Relaxed point defects in MgZn7O8 (P3m1)

Each is one defect in a periodic cell, named by the atoms that it adds and removes. Nearby atoms may have rearranged, and its site needn't be the most stable one. Unless it was free, the lattice is the bulk crystal's, which may come from another functional.

Au in place of one Zn atom (AuMg6O48Zn41, charge +1), loosely relaxed in r2SCAN:
96
Lattice="0 0 10.3986 9.7165 5.6098 0 0 11.2197 0" pbc="T T T"
Zn 0.012 5.577 0.033
Zn 8.12 8.409 0.03
Mg 6.482 11.204 0.02
O 1.779 2.704 1.72
O 0.051 5.601 2.014
O 3.26 5.602 1.962
O 6.483 5.582 1.972
O 1.641 8.419 1.967
O 4.892 8.402 1.98
O 8.121 8.373 2.011
O 0.009 11.199 1.966
O 3.264 11.202 1.969
O 6.497 11.193 1.982
O 4.884 13.995 1.968
O 8.119 13.981 1.982
Zn 3.305 3.745 2.561
Zn 4.883 6.536 2.605
Zn 8.091 6.502 2.602
Zn 1.657 6.569 2.598
Zn 0.011 9.324 2.601
Zn 3.266 9.332 2.591
Zn 6.512 9.331 2.615
Zn 1.639 12.09 2.57
Zn 4.885 12.129 2.607
Zn 8.12 12.109 2.613
Zn 6.504 14.933 2.589
Au 0.41 3.503 2.946
O 1.581 0.971 4.56
O 3.183 3.744 4.553
O 6.437 3.753 4.565
O 4.829 6.54 4.578
O 8.083 6.542 4.58
O 1.614 6.557 4.576
O 3.206 9.364 4.565
O 6.414 9.374 4.581
O 4.848 12.153 4.58
O 8.036 12.186 4.581
O 9.692 14.976 4.576
O 9.522 9.462 4.834
Zn 4.827 2.799 5.18
Mg 3.217 5.619 5.183
Zn 6.453 5.616 5.204
Mg 9.691 5.612 5.185
Zn 1.594 8.434 5.2
Zn 4.814 8.411 5.196
Zn 3.224 11.233 5.179
Mg 6.454 11.225 5.218
Zn 8.06 14.054 5.199
Zn 1.599 2.812 5.267
Zn 7.925 8.362 5.266
Zn 9.677 11.398 5.264
O 3.222 5.623 7.144
O 9.694 5.604 7.144
O 1.602 2.805 7.205
O 6.465 5.606 7.182
O 1.608 8.419 7.18
O 4.853 8.415 7.177
O 8.059 8.399 7.221
O 3.24 11.213 7.154
O 6.474 11.213 7.186
O 9.704 11.259 7.219
O 4.852 14.014 7.156
O 8.082 14.019 7.18
Zn 6.464 3.736 7.8
Zn 3.257 3.761 7.76
Zn 4.846 6.546 7.801
Zn 8.085 6.526 7.827
Zn 1.621 6.558 7.832
Zn 3.233 9.345 7.797
Zn 6.451 9.353 7.847
Zn 9.67 9.378 7.768
Zn 1.609 12.112 7.76
Zn 4.849 12.151 7.805
Zn 8.069 12.166 7.85
Zn 9.699 14.957 7.802
O -0.001 3.731 9.75
O 3.281 3.757 9.731
O 1.615 12.097 9.731
O 1.629 6.52 9.805
O 4.854 6.529 9.778
O 8.118 6.536 9.802
O 3.248 9.332 9.776
O 6.497 9.343 9.823
O 4.878 12.13 9.783
O 8.105 12.119 9.824
O 6.491 14.946 9.78
O 9.714 14.958 9.778
Zn 1.648 2.78 10.166
Mg 3.25 5.6 10.39
Zn 6.481 5.608 10.384
Zn 1.612 8.405 10.38
Zn 4.872 8.394 10.391
Mg 0.005 11.201 10.393
Zn 3.246 11.208 10.377
Zn 4.865 14.003 10.376
Zn 8.11 14.001 10.394

Au in place of one Zn atom (AuMg6O48Zn41, charge +3), loosely relaxed in r2SCAN:
96
Lattice="0 0 10.3986 9.7165 5.6098 0 0 11.2197 0" pbc="T T T"
Mg 0.003 0.009 0.016
O 7.798 8.372 1.803
O 1.606 2.872 1.935
O 3.253 5.6 1.933
O 6.447 5.594 1.949
O 4.655 8.378 1.923
O 3.158 11.287 1.942
O 6.414 11.251 1.944
O 4.843 14.015 1.949
O 9.684 5.634 1.98
O 1.543 8.401 1.963
O 8.094 14.027 1.957
O 0.76 4.018 2.346
Zn 6.182 9.386 2.39
Zn 1.549 0.917 2.64
Zn 3.322 3.782 2.628
Zn 6.445 3.754 2.559
Zn 4.881 6.541 2.571
Zn 8.04 6.506 2.568
Zn 3.127 9.432 2.556
Zn 4.759 12.181 2.607
Zn 9.679 14.983 2.614
Zn 1.906 6.686 2.692
Zn 7.763 12.337 2.726
Au 8.796 9.233 3.303
O 6.821 9.31 4.382
O 4.885 6.542 4.543
O 3.303 9.389 4.524
O 6.5 14.922 4.529
O 1.617 0.984 4.58
O 3.281 3.748 4.573
O 8.118 6.499 4.563
O 1.688 6.574 4.591
O 0.039 9.37 4.574
O 4.933 12.1 4.56
O 8.143 12.17 4.584
Zn 4.873 8.391 5.119
O 9.698 9.459 5.076
Mg 3.29 5.598 5.219
Zn 6.477 5.551 5.178
Zn 1.666 8.477 5.201
Mg 0.034 11.217 5.206
Mg 6.549 11.176 5.187
Zn 3.258 11.262 5.192
Zn 4.892 13.982 5.191
Zn 8.135 14.076 5.224
Zn 1.7 2.827 5.252
Zn 0.072 5.805 5.357
Zn 8.007 8.133 5.558
O 6.492 5.621 7.143
O 4.897 8.453 7.072
O 6.492 11.22 7.132
O 0.005 0.018 7.158
O 1.655 2.814 7.218
O 3.271 5.628 7.164
O 1.645 8.454 7.159
O 3.242 11.245 7.15
O 4.875 14.033 7.154
O 8.11 14.066 7.181
O 0.021 5.703 7.333
O 8.054 8.39 7.41
Zn 0.023 3.756 7.714
Zn 3.282 3.759 7.805
Zn 6.47 3.759 7.795
Zn 1.721 6.619 7.806
Zn 4.895 6.583 7.759
Zn 0.026 9.371 7.808
Zn 3.272 9.381 7.757
Zn 1.623 12.152 7.806
Zn 4.86 12.169 7.769
Zn 8.038 12.222 7.798
Zn 8.104 6.445 7.891
Zn 6.42 9.405 7.865
O 4.846 6.557 9.73
O 3.212 9.385 9.733
O 9.697 9.364 9.738
O 4.853 12.173 9.744
O 1.588 0.952 9.787
O 6.466 3.75 9.768
O 3.23 3.771 9.78
O 8.102 6.522 9.834
O 1.651 6.572 9.809
O 6.414 9.407 9.817
O 8.07 12.178 9.808
O 9.713 14.994 9.778
Zn 0.005 5.641 9.957
Zn 8.063 8.427 10.237
Zn 1.605 2.83 10.258
Zn 4.804 8.411 10.326
Zn 3.232 11.258 10.341
Zn 4.84 2.812 10.358
Mg 3.257 5.621 10.368
Zn 6.451 5.623 10.367
Zn 1.605 8.455 10.369
Mg 6.447 11.269 10.372
Zn 8.101 14.07 10.366

Au in place of one Zn atom (AuMg6O48Zn41, charge -1), loosely relaxed in r2SCAN:
96
Lattice="0 0 10.3986 9.7165 5.6098 0 0 11.2197 0" pbc="T T T"
Zn 6.474 5.619 0.033
Zn 1.613 8.421 0.034
Zn 4.875 8.419 0.027
Mg 6.477 11.221 0.013
Zn 8.097 14.019 0.029
O 1.604 2.81 1.842
O 3.224 5.639 1.944
O 9.69 5.6 1.94
O 0.002 5.624 1.967
O 6.462 5.609 2.009
O 1.617 8.434 2.01
O 4.866 8.419 2
O 8.095 8.399 1.966
O 3.254 11.222 1.973
O 6.482 11.21 1.971
O 4.859 14.021 1.976
O 8.092 14.017 2.002
Zn 1.605 0.944 2.538
Zn 3.213 3.748 2.541
Zn 0.025 3.727 2.599
Zn 4.836 6.546 2.622
Zn 8.098 6.542 2.615
Zn 1.608 6.55 2.617
Zn 6.5 9.341 2.622
Zn 3.25 9.362 2.616
Zn 8.1 12.139 2.622
Zn 4.866 12.158 2.618
Zn 6.47 14.953 2.617
Zn 9.704 14.973 2.625
O 3.496 4.017 4.52
O 9.628 9.404 4.52
O 1.511 11.76 4.512
O 8.061 6.518 4.59
O 1.617 6.585 4.59
O 4.856 6.587 4.594
O 3.264 9.315 4.59
O 6.492 9.346 4.592
O 4.953 12.099 4.588
O 8.097 12.139 4.591
O 9.669 14.931 4.597
O 6.511 14.952 4.592
Au 2.213 2.439 4.803
Zn 0.027 5.58 5.184
Zn 6.431 5.603 5.201
Zn 4.899 8.431 5.227
Zn 8.145 8.399 5.181
Zn 1.599 8.455 5.194
Zn 3.298 11.19 5.203
Mg 6.535 11.18 5.226
Zn 4.898 13.986 5.2
Zn 8.092 13.974 5.23
Mg 9.597 5.541 5.26
Mg 3.232 5.742 5.258
O 3.244 5.648 7.207
O 6.475 5.611 7.189
O 1.614 8.427 7.184
O 4.863 8.415 7.208
O 8.082 8.418 7.174
O 3.251 11.198 7.188
O 6.481 11.217 7.188
O 9.714 11.247 7.176
O 4.877 14.025 7.185
O 8.092 14.023 7.212
O 9.688 16.811 7.21
O 1.628 2.802 7.398
Zn 0.01 3.745 7.739
Zn 3.244 3.749 7.778
Zn 6.475 3.747 7.821
Zn 1.604 6.557 7.816
Zn 4.874 6.552 7.833
Zn 8.087 6.568 7.815
Zn 3.237 9.338 7.817
Zn 6.483 9.348 7.819
Zn 1.617 12.149 7.777
Zn 8.099 12.149 7.82
Zn 4.853 12.159 7.806
Zn 9.712 14.947 7.836
O 6.481 3.747 9.798
O 3.269 3.779 9.784
O 8.091 6.54 9.788
O 1.624 6.561 9.789
O 4.858 6.551 9.805
O 3.242 9.337 9.795
O 6.473 9.368 9.792
O 9.678 9.383 9.753
O 1.607 12.106 9.783
O 4.874 12.146 9.785
O 8.075 12.159 9.793
O 9.71 14.96 9.806
Zn 1.615 2.806 10.252
Zn 4.841 2.799 10.394
Mg 3.235 5.627 10.386
Mg 9.703 5.607 10.384
Zn 8.098 8.419 10.393
Zn 3.241 11.225 10.391
Zn 9.713 11.237 10.394

Au in place of one Zn atom (AuMg6O48Zn41, atomic moments summing to 0.9 μB), relaxed in r2SCAN:
96
Lattice="0 0 10.3986 9.7165 5.6098 0 0 11.2197 0" pbc="T T T"
Mg 3.259 5.603 0
Mg 0.016 11.201 0.003
O 1.636 2.791 1.936
O 4.826 2.791 1.971
O 6.457 5.548 1.972
O 3.282 5.604 1.963
O 0.134 5.929 1.953
O 7.879 8.135 1.952
O 4.83 8.412 1.977
O 1.66 8.454 1.969
O 0.025 11.181 1.967
O 3.234 11.245 1.973
O 6.481 11.225 1.967
O 8.086 14.053 1.972
Au 9.233 9.622 2.29
Zn 1.603 0.969 2.601
Zn 3.195 3.737 2.599
Zn 4.892 6.543 2.604
Zn 0.022 9.313 2.603
Zn 3.247 9.396 2.608
Zn 6.423 9.351 2.618
Zn 4.848 12.158 2.608
Zn 8.078 12.21 2.619
Zn 6.437 14.917 2.605
Zn 8.101 6.35 2.672
Zn 1.788 6.631 2.674
O 3.245 3.753 4.578
O 4.859 6.534 4.583
O 8.112 6.504 4.626
O 1.664 6.552 4.628
O 0.007 9.354 4.583
O 3.247 9.354 4.586
O 6.47 9.355 4.584
O 1.613 12.146 4.581
O 4.884 12.138 4.581
O 8.089 12.158 4.585
O 6.473 14.947 4.583
O 9.69 9.371 4.652
Zn 1.608 2.818 5.138
Zn 0.014 5.636 5.19
Mg 3.263 5.597 5.217
Zn 6.469 5.596 5.218
Zn 1.623 8.427 5.221
Zn 4.864 8.399 5.205
Zn 8.089 8.396 5.183
Mg 0.022 11.207 5.215
Zn 3.246 11.235 5.192
Mg 6.49 11.212 5.207
Zn 4.841 14.008 5.191
Zn 8.105 14.028 5.202
O 1.622 2.804 7.145
O 0.012 5.629 7.184
O 3.26 5.602 7.174
O 6.477 5.597 7.192
O 1.631 8.422 7.194
O 4.863 8.413 7.183
O 8.09 8.397 7.179
O 0.015 11.212 7.171
O 3.247 11.226 7.173
O 6.489 11.213 7.172
O 4.857 14.017 7.172
O 8.104 14.026 7.184
Zn 0 3.743 7.746
Zn 1.626 0.944 7.797
Zn 3.234 3.729 7.797
Zn 1.646 6.546 7.794
Zn 4.87 6.548 7.813
Zn 8.105 6.525 7.792
Zn 0.007 9.35 7.812
Zn 6.482 9.344 7.805
Zn 3.251 9.361 7.803
Zn 4.869 12.152 7.803
Zn 8.104 12.156 7.805
Zn 6.474 14.945 7.804
O 9.713 9.352 9.742
O 3.237 3.752 9.769
O 1.667 6.546 9.768
O 4.865 6.538 9.785
O 8.123 6.499 9.766
O 0.007 9.346 9.785
O 3.258 9.356 9.777
O 6.493 9.356 9.786
O 1.61 12.143 9.77
O 4.878 12.141 9.778
O 8.094 12.142 9.786
O 6.47 14.944 9.777
Zn 0.032 5.643 10.346
Zn 8.093 8.365 10.347
Zn 1.625 2.798 10.388
Zn 4.837 2.791 10.39
Zn 6.487 5.604 10.393
Zn 1.634 8.413 10.389
Zn 4.876 8.406 10.394
Zn 3.241 11.232 10.391
Mg 6.483 11.215 10.396
Zn 8.101 14.021 10.388

Au in place of one Zn atom (AuMg6O48Zn41, charge +2, atomic moments summing to 0.9 μB), loosely relaxed in r2SCAN:
96
Lattice="0 0 10.3986 9.7165 5.6098 0 0 11.2197 0" pbc="T T T"
Zn 6.43 5.62 0.001
Zn 7.983 8.377 0.009
Mg 6.435 11.24 0.038
Zn 9.683 11.346 0.006
Zn 8.065 14.053 -0.001
O 1.681 2.77 1.891
O 9.671 5.588 1.902
O 3.236 5.661 1.899
O 3.266 11.209 1.906
O 4.878 14.004 1.905
O 0.021 5.618 2.01
O 6.465 5.603 1.974
O 1.615 8.431 1.969
O 4.879 8.417 1.967
O 8.099 8.398 2.014
O 6.488 11.209 1.996
O 8.105 13.994 1.971
Zn 0.038 3.72 2.083
Zn 3.314 3.807 2.448
Zn 1.601 12.057 2.448
Zn 3.251 9.35 2.546
Zn 6.485 14.943 2.545
Zn 8.085 6.516 2.595
Zn 1.642 6.574 2.593
Zn 4.857 6.554 2.591
Zn 6.475 9.347 2.615
Zn 8.098 12.143 2.615
Zn 4.856 12.155 2.573
Zn 9.703 14.955 2.589
O 3.538 3.982 4.457
O 3.295 9.288 4.525
O 1.553 11.773 4.457
O 6.554 14.945 4.525
Au 2.312 2.403 4.642
O 1.637 6.541 4.574
O 8.11 6.537 4.576
O 4.893 6.58 4.563
O 6.575 9.349 4.601
O 4.912 12.119 4.56
O 8.145 12.075 4.6
O 9.705 14.913 4.562
Zn 6.453 5.574 5.156
Mg 3.275 5.722 5.216
Zn 4.915 8.42 5.183
Zn 1.642 8.457 5.156
Zn 3.318 11.113 5.182
Mg 6.515 11.198 5.209
Zn 4.991 13.999 5.183
Zn 8.116 13.981 5.179
Mg 9.632 16.741 5.217
Zn 0.068 5.864 5.387
Zn 7.921 8.237 5.392
O 0.866 3.248 5.965
O 4.813 2.825 7.142
O 6.439 5.631 7.136
O 1.581 8.439 7.134
O 3.195 11.251 7.141
O 9.646 5.611 7.164
O 3.201 5.665 7.162
O 4.821 8.445 7.155
O 6.439 11.242 7.163
O 8.051 14.045 7.152
O 1.414 2.923 7.317
O 8.008 8.439 7.292
O 9.65 11.293 7.287
Zn 3.257 3.818 7.746
Zn 1.554 12.097 7.749
Zn 6.444 3.771 7.779
Zn 8.04 6.521 7.839
Zn 1.612 6.608 7.834
Zn 4.849 6.584 7.796
Zn 3.194 9.363 7.775
Zn 4.819 12.177 7.784
Zn 9.677 14.944 7.8
Zn 6.363 9.409 7.864
Zn 7.988 12.227 7.859
Zn 9.467 9.501 8.013
O 1.58 0.93 9.712
O 3.221 3.777 9.709
O 6.455 3.762 9.745
O 3.209 9.353 9.74
O 4.848 12.157 9.747
O 8.068 6.54 9.791
O 1.605 6.57 9.786
O 4.834 6.562 9.757
O 6.435 9.389 9.817
O 8.032 12.17 9.813
O 9.686 14.967 9.76
O 9.668 9.381 9.951
Zn 1.656 2.785 10.29
Zn 4.837 2.806 10.326
Mg 3.222 5.641 10.345
Mg 9.683 5.605 10.348
Zn 3.228 11.225 10.328
Zn 1.59 8.447 10.394
Zn 4.816 8.419 10.393
